Relaxed structures from a DFT study of interstitial C near the interface of SiO2 on 4H-SiC(11-20)

They can include metastable forms and reference structures, such as a clean host or a free molecule. Learned potentials proposed many of the starting structures, and made any amorphous part.

A periodic cell (C81H4O57Si106, charge -1, net moment 1 μB), relaxed in r2SCAN:
248
Lattice="10.6618 0 0 0 10.0772 0 0.455 0.5969 26.1351" pbc="T T T"
C 8.123 2.167 0.54
Si 2.847 0.224 0.613
C 2.857 2.15 0.576
Si 6.364 2.86 0.717
C 6.404 4.732 0.69
Si 4.642 5.267 0.671
C 4.595 7.164 0.656
C 6.433 9.615 0.725
Si 8.132 0.294 0.778
Si 1.054 2.71 0.783
C 0.968 4.604 0.784
Si 9.943 5.418 0.753
C 10.092 7.295 0.777
Si 6.391 7.729 0.754
C 1.134 9.586 0.784
Si 1.22 7.736 0.89
Si 9.041 2.805 2.123
Si 0.159 0.245 2.239
Si 5.477 0.252 2.203
C 5.498 2.14 2.242
Si 3.736 2.753 2.168
C 3.726 4.633 2.212
C 9.051 4.694 2.248
Si 7.27 5.306 2.229
Si 3.757 7.787 2.242
C 3.71 9.695 2.2
C 0.145 2.129 2.271
Si 1.952 5.235 2.276
C 7.306 7.19 2.292
Si 9.079 7.839 2.258
C 9.052 9.727 2.268
C 2.023 7.104 2.378
Si 2.826 0.24 3.741
C 2.821 2.133 3.73
C 8.158 2.16 3.721
Si 8.154 0.268 3.776
Si 1.038 2.752 3.79
Si 6.377 2.765 3.764
C 1.045 4.632 3.81
C 6.382 4.649 3.778
Si 4.611 5.27 3.755
Si 9.933 5.28 3.786
C 4.641 7.172 3.778
C 9.949 7.18 3.802
Si 1.066 7.786 3.822
Si 6.408 7.806 3.792
C 1.058 9.677 3.777
C 6.383 9.695 3.757
Si 0.156 0.232 5.309
Si 5.486 0.239 5.291
C 0.149 2.123 5.324
C 5.485 2.131 5.307
Si 3.708 2.751 5.277
Si 9.037 2.759 5.283
C 3.712 4.64 5.302
C 9.042 4.645 5.321
Si 1.937 5.267 5.327
Si 7.265 5.274 5.308
C 7.279 7.17 5.33
Si 3.723 7.789 5.3
Si 9.049 7.796 5.321
C 3.711 9.68 5.292
C 9.039 9.688 5.315
C 1.948 7.163 5.351
Si 2.816 0.228 6.828
Si 8.145 0.232 6.841
C 2.812 2.122 6.824
C 8.143 2.127 6.834
Si 6.366 2.748 6.841
C 6.373 4.636 6.849
Si 4.598 5.265 6.837
C 4.604 7.16 6.838
Si 6.379 7.787 6.843
C 6.369 9.677 6.838
Si 1.035 2.746 6.855
C 1.042 4.633 6.864
Si 9.928 5.268 6.85
C 9.936 7.164 6.859
Si 1.048 7.786 6.864
C 1.039 9.675 6.854
Si 5.473 0.224 8.369
Si 10.804 0.225 8.386
C 5.471 2.118 8.383
C 10.801 2.119 8.401
Si 3.694 2.739 8.362
Si 9.025 2.743 8.378
C 3.704 4.627 8.378
C 9.035 4.631 8.385
Si 1.929 5.26 8.394
Si 7.26 5.262 8.379
C 1.934 7.156 8.398
C 7.266 7.156 8.377
Si 3.709 7.778 8.364
Si 9.04 7.782 8.384
C 3.697 9.667 8.372
C 9.028 9.671 8.383
C 2.795 2.106 9.893
C 8.128 2.113 9.921
Si 1.021 2.736 9.944
Si 6.352 2.735 9.924
C 1.038 4.623 9.937
C 6.369 4.623 9.919
Si 4.593 5.251 9.912
Si 9.925 5.255 9.916
C 4.6 7.145 9.888
C 9.933 7.151 9.919
Si 1.041 7.777 9.925
Si 6.375 7.775 9.897
C 1.02 9.669 9.931
C 6.354 9.665 9.909
Si 2.798 10.291 9.906
Si 8.131 10.294 9.914
Si 3.672 2.722 11.422
C 3.7 4.603 11.448
Si 7.262 5.248 11.447
C 7.286 7.144 11.416
Si 3.706 7.755 11.41
C 3.68 9.646 11.447
Si 5.446 10.294 11.438
C 5.449 2.108 11.467
C 10.776 2.121 11.51
Si 9.008 2.732 11.462
C 9.039 4.62 11.451
Si 1.933 5.25 11.471
C 1.932 7.145 11.455
Si 9.055 7.775 11.451
C 9.01 9.662 11.453
Si 10.784 10.299 11.472
C 2.733 2.072 12.9
C 4.647 7.073 12.874
Si 6.383 7.774 12.911
C 8.09 2.082 13
Si 6.335 2.724 13.022
C 6.379 4.605 12.999
C 1.081 4.655 13.044
Si 4.598 5.196 12.989
Si 9.949 5.263 12.97
C 9.954 7.146 12.998
Si 1.069 7.777 13.005
C 0.993 9.654 13.009
C 6.305 9.665 12.965
Si 2.756 10.27 12.978
Si 8.086 10.261 12.986
Si 1.017 2.758 13.065
Si 3.566 2.629 14.421
C 7.261 7.185 14.437
Si 3.837 7.715 14.361
C 5.351 2.072 14.537
Si 8.975 2.755 14.461
C 9.032 4.634 14.479
Si 7.282 5.328 14.477
C 2.065 7.232 14.523
Si 9.018 7.726 14.521
C 3.704 9.555 14.463
C 8.986 9.584 14.471
Si 10.7 10.238 14.524
Si 5.432 10.259 14.542
C 10.724 2.06 14.604
C 3.723 4.53 14.574
Si 1.987 5.354 14.593
H 8.492 9.957 15.376
H 2.873 2.113 15.618
O 4.741 7.286 15.682
O 6.424 5.033 15.835
O 0.954 5.073 15.819
O 9.688 6.936 15.846
O 3.058 9.496 15.799
O 6.185 9.499 15.785
O 5.472 2.713 15.856
Si 10.007 5.324 15.922
Si 6.275 7.852 15.861
O 0.56 9.47 15.872
O 0.34 2.436 16.02
O 8.456 2.356 15.985
Si 4.983 4.304 15.972
Si 1.789 8.413 15.973
Si 9.686 2.8 16.983
O 9.609 4.428 17.23
O 6.963 7.47 17.245
O 1.676 7.582 17.345
O 4.326 4.589 17.406
O 9.684 2.047 18.381
Si 7.072 7.975 18.77
Si 4.534 4.109 18.93
Si 1.758 7.656 18.965
O 8.542 8.64 18.952
O 5.858 9.017 19.047
O 3.695 2.785 19.225
O 6.096 3.803 19.161
O 3.321 7.989 19.206
O 0.564 8.647 19.428
O 3.768 10.396 19.56
O 6.736 6.7 19.692
O 1.575 6.292 19.826
Si 4.436 8.974 19.812
O 3.978 5.221 19.942
Si 9.352 1.918 19.966
Si 9.739 8.951 20.042
Si 3.228 1.637 20.24
O 7.78 2.135 20.229
O 1.628 1.764 20.325
O 9.728 10.514 20.438
Si 6.819 3.378 20.546
O 10.163 3.029 20.822
Si 2.652 5.557 20.809
O 7.626 4.622 21.121
Si 7.252 6.173 21.148
O 8.797 6.729 21.07
O 1.873 4.238 21.337
Si 1.015 2.855 21.355
O 4.632 8.628 21.375
C 9.226 7.962 21.488
O 5.724 3.075 21.662
O 3.673 1.657 21.794
O 3.259 6.456 22.029
O 5.986 6.523 22.129
Si 4.598 7.347 22.369
Si 4.929 2.129 22.681
O 1.086 2.256 22.861
O 5.832 0.882 23.099
Si 8.8 8.138 23.252
O 7.786 9.392 23.427
O 8.176 6.686 23.606
O 4.497 7.895 23.895
Si 7.123 0.637 24.047
O 8.08 1.947 23.956
O 4.48 2.953 23.981
O 10.039 3.708 24.019
O 10.199 8.418 24.044
Si 0.872 3.143 24.195
O 2.208 4.082 24.354
O 7.605 4.462 24.476
Si 8.648 3.257 24.753
Si 3.645 3.739 25.109
Si 7.92 5.996 25.152
Si 4.018 8.403 25.36
O 4.329 5.166 25.505
Si 10.337 9.083 25.485
O 3.879 10.044 25.456
O 6.432 10.586 25.528
O 9.479 5.681 25.622
O 1.015 10.037 25.566
O 9.185 10.21 25.606
O 0.781 2.504 25.68
H 6.002 2.95 25.749
O 7.647 7.631 25.671
O 2.522 7.807 25.702
H 1.95 5.588 26.045

A periodic cell (C81H4O57Si106, charge -2), relaxed in r2SCAN:
248
Lattice="10.6618 0 0 0 10.0772 0 0.455 0.5969 26.1351" pbc="T T T"
Si 2.807 0.186 0.586
C 2.832 2.122 0.581
C 8.104 2.105 0.568
Si 6.343 2.817 0.715
C 6.37 4.689 0.731
Si 4.619 5.249 0.693
C 4.589 7.138 0.654
C 1.08 9.534 0.731
Si 8.106 0.24 0.8
Si 1.031 2.672 0.776
C 0.941 4.564 0.796
Si 9.91 5.364 0.751
C 10.061 7.233 0.761
Si 6.388 7.705 0.786
C 6.396 9.595 0.763
Si 1.185 7.69 0.852
Si 9.015 2.762 2.129
Si 0.129 0.2 2.212
Si 5.449 0.222 2.228
Si 3.717 2.722 2.169
C 3.703 4.606 2.226
Si 3.734 7.761 2.23
C 3.674 9.668 2.191
C 0.122 2.088 2.266
C 5.476 2.108 2.258
C 9.024 4.655 2.26
Si 1.928 5.207 2.274
Si 7.247 5.283 2.253
C 7.28 7.166 2.343
Si 9.056 7.794 2.252
C 9.029 9.679 2.285
C 1.998 7.078 2.359
Si 2.801 0.213 3.733
C 2.8 2.106 3.735
C 8.137 2.127 3.733
Si 8.132 0.234 3.782
Si 1.018 2.721 3.782
Si 6.356 2.737 3.77
C 1.025 4.602 3.812
C 6.359 4.622 3.795
Si 4.59 5.246 3.761
Si 9.914 5.249 3.785
C 4.616 7.148 3.779
C 9.934 7.147 3.801
Si 1.048 7.757 3.807
Si 6.384 7.783 3.817
C 1.035 9.648 3.764
C 6.356 9.669 3.78
Si 0.138 0.207 5.299
Si 5.465 0.219 5.3
C 0.132 2.099 5.324
C 5.466 2.11 5.318
Si 3.689 2.729 5.278
Si 9.02 2.735 5.284
C 3.694 4.618 5.308
C 9.025 4.621 5.326
Si 1.919 5.244 5.322
Si 7.248 5.252 5.314
C 1.93 7.14 5.344
C 7.263 7.146 5.347
Si 3.703 7.769 5.296
Si 9.034 7.771 5.317
C 3.69 9.659 5.291
C 9.022 9.663 5.321
Si 2.8 0.21 6.823
Si 8.131 0.214 6.842
C 2.797 2.105 6.828
C 8.129 2.108 6.839
Si 6.351 2.731 6.844
Si 4.585 5.248 6.836
Si 9.916 5.249 6.847
C 4.591 7.144 6.836
Si 6.366 7.771 6.848
C 1.025 9.656 6.848
C 6.354 9.659 6.844
Si 1.021 2.727 6.851
C 1.028 4.615 6.864
C 6.359 4.618 6.855
C 9.924 7.145 6.857
Si 1.035 7.767 6.855
Si 5.462 0.212 8.369
Si 10.794 0.212 8.381
C 5.46 2.105 8.388
C 10.79 2.105 8.401
Si 3.683 2.727 8.362
Si 9.015 2.73 8.377
C 3.694 4.615 8.379
C 9.026 4.618 8.385
Si 1.92 5.247 8.389
Si 7.251 5.249 8.377
C 1.925 7.143 8.39
C 7.258 7.143 8.377
Si 3.699 7.766 8.358
Si 9.031 7.769 8.379
C 3.686 9.655 8.367
C 9.018 9.658 8.383
C 2.788 2.099 9.894
C 8.122 2.105 9.923
Si 1.015 2.728 9.942
Si 6.346 2.728 9.924
C 1.034 4.615 9.933
C 6.364 4.615 9.915
Si 4.589 5.244 9.909
Si 9.922 5.247 9.911
C 4.596 7.138 9.88
C 9.93 7.142 9.912
Si 1.036 7.769 9.916
Si 6.371 7.768 9.892
C 1.014 9.661 9.924
C 6.348 9.658 9.905
Si 2.791 10.284 9.9
Si 8.125 10.286 9.912
Si 3.669 2.72 11.423
C 3.701 4.601 11.447
C 9.04 4.617 11.445
Si 7.263 5.246 11.437
C 1.932 7.141 11.441
C 7.287 7.142 11.404
Si 3.705 7.753 11.399
Si 9.056 7.771 11.445
C 3.677 9.645 11.435
C 9.008 9.659 11.449
Si 5.444 10.294 11.43
C 5.446 2.107 11.467
C 10.774 2.118 11.51
Si 9.005 2.729 11.461
Si 1.934 5.246 11.465
Si 10.781 10.295 11.467
C 2.736 2.078 12.904
C 4.655 7.075 12.856
Si 6.388 7.779 12.898
C 8.09 2.083 12.998
Si 6.337 2.73 13.02
C 6.385 4.609 12.984
C 1.089 4.655 13.037
Si 4.604 5.2 12.987
Si 9.959 5.263 12.962
C 9.96 7.146 12.987
Si 1.074 7.778 12.992
C 0.995 9.655 12.998
C 6.307 9.671 12.951
Si 2.756 10.275 12.965
Si 8.087 10.262 12.983
Si 1.018 2.759 13.066
Si 3.849 7.723 14.341
Si 3.569 2.646 14.429
Si 7.305 5.34 14.448
C 7.269 7.195 14.413
C 3.709 9.564 14.435
C 5.351 2.089 14.536
Si 8.979 2.757 14.461
C 9.046 4.635 14.464
C 2.077 7.237 14.495
Si 9.025 7.727 14.515
C 8.99 9.585 14.466
Si 10.705 10.236 14.52
Si 5.43 10.276 14.522
C 10.727 2.057 14.605
C 3.737 4.544 14.582
Si 1.999 5.363 14.589
H 8.501 9.953 15.376
H 2.872 2.129 15.621
O 4.757 7.302 15.655
O 6.475 5.025 15.803
O 0.962 5.071 15.806
O 9.699 6.931 15.83
Si 6.288 7.88 15.845
O 3.063 9.515 15.765
O 6.184 9.527 15.758
O 5.472 2.724 15.859
Si 10.014 5.32 15.919
Si 1.811 8.413 15.948
O 0.569 9.455 15.857
O 0.337 2.426 16.021
O 8.456 2.358 15.979
Si 5.026 4.33 15.979
Si 9.682 2.788 16.995
O 9.616 4.42 17.218
O 7.003 7.54 17.2
O 1.774 7.544 17.288
O 4.5 4.717 17.43
O 9.666 2.031 18.384
Si 7.235 7.99 18.748
O 8.689 8.719 18.726
Si 1.854 7.784 18.902
O 3.701 2.913 19.046
Si 4.618 4.224 18.965
O 3.41 8.16 19.107
O 5.998 8.966 19.145
O 0.715 8.882 19.203
O 6.121 3.883 19.387
O 4.045 0.473 19.52
O 7.054 6.591 19.498
O 1.634 6.448 19.793
Si 4.541 9.062 19.816
O 3.979 5.32 19.932
Si 9.859 8.941 19.86
Si 9.385 1.895 19.993
Si 3.393 1.772 20.13
O 1.795 1.761 20.319
O 7.871 2.299 20.335
O 9.706 10.463 20.419
Si 7.022 3.621 20.72
O 10.286 2.973 20.793
Si 2.646 5.65 20.787
O 9.895 7.731 20.907
O 7.883 4.898 21.135
Si 7.394 6.474 21.115
Si 1.135 2.857 21.318
O 1.882 4.303 21.268
O 4.522 8.748 21.398
C 8.533 7.789 21.505
O 3.924 2.029 21.623
O 5.918 6.607 21.898
O 6.09 3.323 21.991
O 3.225 6.521 22.03
Si 4.586 7.406 22.316
Si 5.078 2.316 22.697
O 1.204 2.278 22.836
O 5.785 0.95 23.13
Si 8.492 7.997 23.259
O 7.509 9.235 23.69
O 7.838 6.575 23.761
O 4.512 7.874 23.883
O 8.089 1.824 23.996
O 4.451 2.995 24.005
O 10.016 3.596 23.997
O 9.96 8.302 23.999
Si 7.021 0.599 24.112
Si 0.875 3.113 24.177
O 2.168 4.104 24.387
O 7.573 4.319 24.594
Si 8.648 3.144 24.776
Si 3.609 3.749 25.127
Si 7.856 5.889 25.255
Si 4.009 8.359 25.338
Si 10.24 8.975 25.422
O 3.847 9.998 25.444
O 4.29 5.17 25.537
O 0.956 9.923 25.508
O 6.352 0.591 25.619
O 9.455 5.574 25.63
O 9.161 10.157 25.642
O 0.788 2.454 25.661
O 2.519 7.747 25.692
H 5.922 2.935 25.791
O 7.772 7.557 25.854
H 1.912 5.556 26.055

A periodic cell (C81H4O57Si106, charge -2), relaxed in r2SCAN:
248
Lattice="10.6618 0 0 0 10.0772 0 0.455 0.5969 26.1351" pbc="T T T"
Si 2.833 0.21 0.616
C 2.856 2.135 0.596
C 8.138 2.145 0.555
C 4.591 7.15 0.644
Si 6.378 2.84 0.711
C 6.399 4.708 0.697
Si 4.647 5.255 0.674
Si 6.394 7.709 0.742
C 6.429 9.595 0.694
Si 8.128 0.274 0.779
Si 1.056 2.693 0.784
C 0.965 4.586 0.786
Si 9.937 5.4 0.75
C 10.084 7.271 0.792
C 1.118 9.569 0.781
Si 1.205 7.721 0.888
Si 9.04 2.786 2.124
Si 0.147 0.226 2.234
Si 5.471 0.236 2.177
C 5.499 2.123 2.246
Si 3.74 2.738 2.171
C 3.723 4.619 2.217
Si 7.266 5.287 2.223
Si 3.752 7.77 2.23
C 3.702 9.678 2.2
C 0.142 2.111 2.273
C 9.047 4.674 2.253
Si 1.949 5.22 2.272
C 7.298 7.171 2.297
Si 9.07 7.819 2.258
C 9.043 9.706 2.278
C 2.018 7.089 2.379
Si 2.821 0.223 3.737
C 2.817 2.116 3.735
C 8.154 2.142 3.728
C 6.373 9.678 3.747
Si 8.145 0.25 3.774
Si 1.035 2.735 3.787
Si 6.373 2.747 3.762
C 1.04 4.615 3.811
C 6.377 4.632 3.78
Si 4.607 5.254 3.753
Si 9.927 5.262 3.784
C 4.633 7.155 3.775
C 9.943 7.162 3.808
Si 1.06 7.769 3.818
Si 6.401 7.789 3.786
C 1.051 9.66 3.777
Si 0.148 0.215 5.305
Si 5.478 0.222 5.28
C 0.143 2.107 5.325
C 5.478 2.113 5.309
Si 3.702 2.734 5.276
Si 9.03 2.742 5.281
C 3.706 4.623 5.303
C 9.035 4.628 5.323
Si 1.931 5.251 5.323
Si 7.258 5.258 5.304
C 7.271 7.154 5.33
Si 3.716 7.773 5.294
Si 9.042 7.779 5.319
C 3.704 9.663 5.292
C 9.03 9.671 5.318
C 1.941 7.146 5.353
Si 2.808 0.211 6.824
Si 8.137 0.216 6.839
C 2.805 2.106 6.825
C 8.135 2.11 6.836
Si 6.358 2.732 6.838
C 6.365 4.619 6.848
Si 4.591 5.249 6.833
Si 9.921 5.251 6.847
C 4.596 7.144 6.836
Si 6.371 7.771 6.838
C 6.36 9.66 6.834
Si 1.027 2.729 6.852
C 1.034 4.617 6.865
C 9.928 7.147 6.861
Si 1.04 7.769 6.862
C 1.031 9.658 6.853
Si 5.464 0.207 8.363
Si 10.795 0.208 8.383
C 5.462 2.101 8.383
C 10.792 2.102 8.401
Si 3.685 2.723 8.36
Si 9.016 2.727 8.376
C 3.696 4.611 8.377
C 9.027 4.615 8.384
Si 1.921 5.243 8.392
Si 7.251 5.245 8.373
C 1.925 7.14 8.399
C 7.257 7.14 8.373
Si 3.699 7.762 8.358
Si 9.031 7.766 8.381
C 3.688 9.651 8.371
C 9.018 9.655 8.384
C 2.786 2.09 9.892
C 8.119 2.096 9.92
Si 1.012 2.72 9.943
Si 6.342 2.718 9.923
C 1.03 4.608 9.936
C 6.36 4.606 9.912
Si 4.584 5.235 9.908
Si 9.917 5.239 9.912
C 4.59 7.129 9.882
C 9.923 7.134 9.918
Si 1.03 7.76 9.926
Si 6.365 7.759 9.889
C 6.343 9.649 9.905
C 1.01 9.653 9.93
Si 2.788 10.275 9.904
Si 8.121 10.278 9.912
Si 3.662 2.706 11.422
C 3.691 4.587 11.446
C 9.032 4.604 11.446
Si 7.253 5.231 11.436
C 7.274 7.128 11.405
Si 3.693 7.74 11.402
Si 9.044 7.758 11.449
C 3.667 9.631 11.445
Si 5.434 10.279 11.434
C 5.439 2.091 11.467
C 10.767 2.105 11.509
Si 8.997 2.715 11.46
Si 1.926 5.234 11.47
C 1.92 7.13 11.459
C 8.998 9.646 11.451
Si 10.773 10.282 11.47
C 2.725 2.058 12.901
C 4.629 7.059 12.862
Si 6.368 7.757 12.898
C 8.079 2.064 12.997
Si 6.324 2.707 13.025
C 1.077 4.64 13.043
C 6.37 4.587 12.98
Si 4.588 5.181 12.988
Si 9.947 5.246 12.965
C 9.942 7.129 12.994
Si 1.054 7.761 13.015
C 0.98 9.638 13.005
C 6.292 9.649 12.959
Si 8.073 10.243 12.985
Si 2.742 10.257 12.979
Si 1.008 2.743 13.064
Si 3.805 7.7 14.344
Si 3.556 2.617 14.428
Si 7.288 5.304 14.444
C 7.252 7.159 14.409
C 5.34 2.055 14.548
Si 8.968 2.736 14.458
C 9.033 4.613 14.466
C 2.04 7.22 14.544
Si 9.004 7.705 14.519
C 3.684 9.539 14.464
C 8.973 9.564 14.469
Si 5.417 10.236 14.542
Si 10.688 10.222 14.519
C 10.714 2.042 14.597
C 3.719 4.515 14.579
Si 1.979 5.34 14.602
H 8.482 9.934 15.377
H 2.851 2.097 15.615
O 4.713 7.24 15.636
O 6.454 4.974 15.793
O 0.942 5.053 15.822
O 9.67 6.91 15.841
Si 6.243 7.801 15.821
O 3.053 9.48 15.805
O 6.17 9.453 15.767
O 5.434 2.688 15.876
Si 9.992 5.298 15.925
O 0.553 9.469 15.866
O 8.446 2.331 15.975
O 0.328 2.414 16.011
Si 4.997 4.298 15.978
Si 1.776 8.409 16.02
Si 9.675 2.761 16.989
O 9.593 4.392 17.222
O 6.873 7.356 17.202
O 4.439 4.7 17.411
O 1.641 7.653 17.429
O 9.686 1.988 18.369
Si 6.568 7.951 18.677
O 5.039 8.501 18.651
O 7.739 9.043 18.94
Si 4.488 4.303 18.976
Si 1.259 7.826 19.03
O 3.621 2.966 19.129
O 10.433 8.425 19.118
O 5.981 4.01 19.452
O 4.19 0.556 19.634
O 2.459 8.767 19.563
O 6.564 6.736 19.692
O 3.762 5.452 19.819
Si 4.029 9.05 19.79
O 1.389 6.444 19.867
Si 9.058 8.885 19.932
Si 9.291 1.87 19.957
Si 3.413 1.808 20.218
O 7.801 2.41 20.185
O 1.812 1.689 20.389
O 9.427 10.417 20.395
Si 6.96 3.682 20.703
O 10.238 2.855 20.813
Si 2.472 5.658 20.789
O 7.828 4.969 21.084
O 1.798 4.255 21.245
Si 7.263 6.498 21.166
C 8.608 7.718 21.204
Si 1.089 2.79 21.338
O 4.452 8.58 21.27
O 3.94 2.073 21.712
O 9.903 7.335 21.89
O 6.136 3.319 22.026
O 3.129 6.453 22.053
O 5.876 6.553 22.108
Si 4.489 7.345 22.329
Si 5.166 2.266 22.736
O 1.174 2.242 22.863
O 5.94 0.894 23.045
Si 8.897 7.976 23.062
O 7.941 9.335 23.391
O 8.107 6.627 23.604
O 4.416 7.932 23.853
O 8.159 1.892 23.974
O 10.075 3.681 24.017
Si 7.232 10.623 23.994
O 4.559 2.895 24.085
O 10.175 8.33 24.077
Si 0.91 3.125 24.186
O 2.249 4.059 24.356
O 7.62 4.401 24.516
Si 8.685 3.217 24.754
Si 3.671 3.715 25.13
Si 7.928 5.975 25.125
Si 4.001 8.397 25.342
O 4.33 5.154 25.52
Si 10.31 9.035 25.469
O 3.875 10.038 25.468
O 6.469 10.514 25.469
O 9.481 5.648 25.624
O 1.004 9.991 25.568
O 9.198 10.193 25.628
O 0.808 2.482 25.674
O 7.668 7.595 25.697
O 2.518 7.788 25.716
H 6.019 2.882 25.771
H 1.945 5.567 26.045

A periodic cell (C81H4O57Si106, charge -2), relaxed in r2SCAN:
248
Lattice="10.6618 0 0 0 10.0772 0 0.455 0.5969 26.1351" pbc="T T T"
C 8.131 2.147 0.546
Si 2.844 0.206 0.598
C 2.859 2.136 0.575
Si 6.371 2.845 0.712
C 6.401 4.714 0.702
Si 4.647 5.26 0.68
C 4.599 7.152 0.66
C 6.433 9.604 0.723
Si 8.135 0.274 0.774
Si 1.055 2.687 0.76
C 0.968 4.583 0.78
Si 9.943 5.396 0.75
C 10.091 7.27 0.762
Si 6.394 7.715 0.75
C 1.126 9.564 0.76
Si 1.219 7.716 0.866
Si 9.042 2.785 2.117
Si 0.157 0.223 2.22
Si 5.477 0.236 2.199
C 5.5 2.123 2.244
Si 3.738 2.736 2.162
C 3.726 4.617 2.218
Si 7.271 5.29 2.227
Si 3.756 7.772 2.233
Si 9.081 7.819 2.245
C 3.706 9.68 2.194
C 0.147 2.108 2.257
C 9.052 4.675 2.252
Si 1.952 5.218 2.268
C 7.307 7.176 2.295
C 9.052 9.705 2.269
C 2.02 7.088 2.367
Si 2.825 0.223 3.733
C 2.821 2.115 3.728
C 8.159 2.141 3.721
Si 8.153 0.248 3.77
Si 1.038 2.732 3.777
Si 6.377 2.748 3.76
C 1.044 4.613 3.806
C 6.382 4.633 3.78
Si 4.611 5.253 3.754
Si 9.933 5.261 3.782
C 4.639 7.156 3.776
C 9.95 7.161 3.797
Si 1.066 7.767 3.81
Si 6.408 7.789 3.789
C 1.057 9.659 3.768
C 6.381 9.677 3.757
Si 0.156 0.213 5.3
Si 5.485 0.221 5.286
C 0.149 2.105 5.317
C 5.484 2.113 5.306
Si 3.706 2.733 5.272
Si 9.036 2.741 5.278
C 3.711 4.622 5.302
C 9.041 4.627 5.32
Si 1.936 5.249 5.32
Si 7.265 5.257 5.305
C 1.946 7.145 5.346
C 7.279 7.152 5.33
Si 3.722 7.772 5.295
Si 9.049 7.778 5.314
C 3.71 9.663 5.289
C 9.038 9.67 5.313
Si 2.815 0.21 6.823
Si 8.144 0.214 6.837
C 2.811 2.104 6.821
C 8.142 2.108 6.831
Si 1.034 2.727 6.848
Si 6.365 2.731 6.837
C 6.372 4.618 6.847
Si 4.597 5.247 6.834
Si 9.928 5.25 6.846
C 4.603 7.143 6.836
Si 6.378 7.77 6.839
C 1.038 9.657 6.849
C 6.368 9.659 6.835
C 1.041 4.615 6.861
C 9.935 7.146 6.856
Si 1.048 7.767 6.859
Si 5.472 0.205 8.365
Si 10.803 0.206 8.382
C 5.47 2.1 8.38
C 10.8 2.1 8.397
Si 3.692 2.721 8.359
Si 9.024 2.725 8.374
C 3.703 4.609 8.375
C 9.035 4.613 8.382
Si 1.928 5.241 8.391
Si 7.259 5.244 8.375
C 1.932 7.138 8.397
C 7.265 7.138 8.373
Si 3.707 7.76 8.361
Si 9.039 7.764 8.38
C 3.695 9.649 8.369
C 9.027 9.653 8.381
C 2.794 2.087 9.889
C 8.127 2.094 9.917
Si 1.02 2.718 9.941
Si 6.35 2.716 9.921
C 1.038 4.606 9.934
C 6.368 4.604 9.913
Si 4.592 5.233 9.909
Si 9.925 5.237 9.912
C 4.598 7.127 9.885
C 9.931 7.132 9.915
Si 1.039 7.758 9.927
Si 6.373 7.757 9.893
C 6.352 9.647 9.905
C 1.019 9.651 9.928
Si 2.797 10.272 9.905
Si 8.13 10.276 9.912
Si 3.67 2.703 11.421
C 3.699 4.585 11.444
C 9.039 4.602 11.445
Si 7.261 5.23 11.44
C 7.283 7.126 11.409
Si 3.703 7.737 11.409
Si 9.054 7.756 11.45
C 3.677 9.628 11.445
Si 5.444 10.276 11.436
C 5.447 2.089 11.463
C 10.776 2.103 11.507
Si 9.006 2.713 11.458
Si 1.933 5.232 11.471
C 1.93 7.127 11.459
C 9.008 9.643 11.45
Si 10.782 10.279 11.471
C 2.731 2.053 12.897
C 4.641 7.056 12.872
Si 6.379 7.754 12.906
C 8.088 2.063 12.992
Si 6.334 2.705 13.02
C 1.083 4.638 13.042
C 6.378 4.585 12.986
Si 4.597 5.178 12.987
Si 9.952 5.245 12.966
C 9.953 7.128 12.993
Si 1.068 7.758 13.019
C 0.99 9.635 13.006
C 6.302 9.646 12.96
Si 8.084 10.242 12.986
Si 2.752 10.252 12.981
Si 1.015 2.74 13.065
Si 3.566 2.611 14.42
C 7.26 7.162 14.42
Si 3.828 7.696 14.365
C 5.35 2.05 14.534
Si 8.974 2.737 14.455
C 9.036 4.614 14.468
Si 7.289 5.307 14.46
C 2.058 7.215 14.548
Si 9.015 7.704 14.521
C 3.697 9.536 14.468
C 8.985 9.563 14.47
Si 5.429 10.235 14.542
Si 10.698 10.219 14.524
C 10.72 2.04 14.598
C 3.725 4.509 14.568
Si 1.988 5.336 14.601
H 8.493 9.932 15.378
H 2.866 2.092 15.609
O 4.74 7.256 15.667
O 0.951 5.045 15.819
O 6.44 4.988 15.808
O 9.693 6.912 15.836
O 3.065 9.478 15.808
O 6.184 9.47 15.775
O 5.456 2.684 15.856
Si 10.002 5.299 15.925
Si 6.275 7.82 15.855
O 0.566 9.461 15.868
O 8.445 2.333 15.967
O 0.327 2.412 16.013
Si 4.992 4.284 15.97
Si 1.79 8.402 16.024
Si 9.669 2.766 16.986
O 9.596 4.396 17.218
O 6.978 7.401 17.205
O 4.357 4.616 17.388
O 1.669 7.635 17.428
O 9.661 2.001 18.367
Si 6.911 7.911 18.748
O 5.409 8.515 18.889
O 8.105 8.999 18.92
Si 4.572 4.285 18.957
Si 1.453 7.813 19.058
O 6.124 4.037 19.239
O 3.731 2.978 19.313
O 10.703 8.526 19.294
O 2.75 8.657 19.48
O 4.249 0.571 19.639
O 7.079 6.629 19.656
O 3.923 5.478 19.806
O 1.538 6.445 19.916
Si 4.257 9.06 19.865
Si 9.315 1.956 19.967
Si 9.314 8.99 20.052
O 7.785 2.345 20.218
O 1.757 1.737 20.288
Si 3.378 1.746 20.27
O 9.562 10.542 20.488
Si 6.863 3.605 20.626
O 10.255 3.024 20.735
Si 2.648 5.655 20.802
O 9.285 6.508 21.118
O 1.938 4.26 21.248
Si 7.611 6.409 21.219
Si 1.098 2.859 21.276
O 7.647 4.761 21.331
C 8.839 7.917 21.416
O 4.524 8.678 21.401
O 5.729 3.154 21.666
O 3.671 1.765 21.864
O 6.076 6.658 22.027
O 3.325 6.436 22.062
Si 4.679 7.358 22.342
Si 4.974 2.202 22.693
O 1.109 2.295 22.804
O 5.853 0.931 23.094
Si 8.739 8.11 23.176
O 7.753 9.369 23.484
O 8.162 6.646 23.624
O 4.546 7.882 23.899
Si 7.121 0.635 24.048
O 8.113 1.921 23.972
O 4.545 2.985 24.028
O 10.049 3.698 24.021
O 10.15 8.377 24.004
Si 0.887 3.14 24.155
O 2.223 4.078 24.346
O 7.599 4.424 24.511
Si 8.665 3.239 24.751
Si 3.653 3.746 25.111
Si 7.923 5.973 25.146
Si 4.034 8.381 25.339
Si 10.322 9.039 25.438
O 4.316 5.174 25.528
O 1.014 9.989 25.54
O 3.885 10.024 25.454
O 6.428 10.604 25.538
O 0.807 2.481 25.644
O 9.476 5.643 25.634
O 9.198 10.188 25.616
O 7.664 7.602 25.695
O 2.537 7.782 25.695
H 5.998 2.93 25.763
H 1.945 5.573 26.04
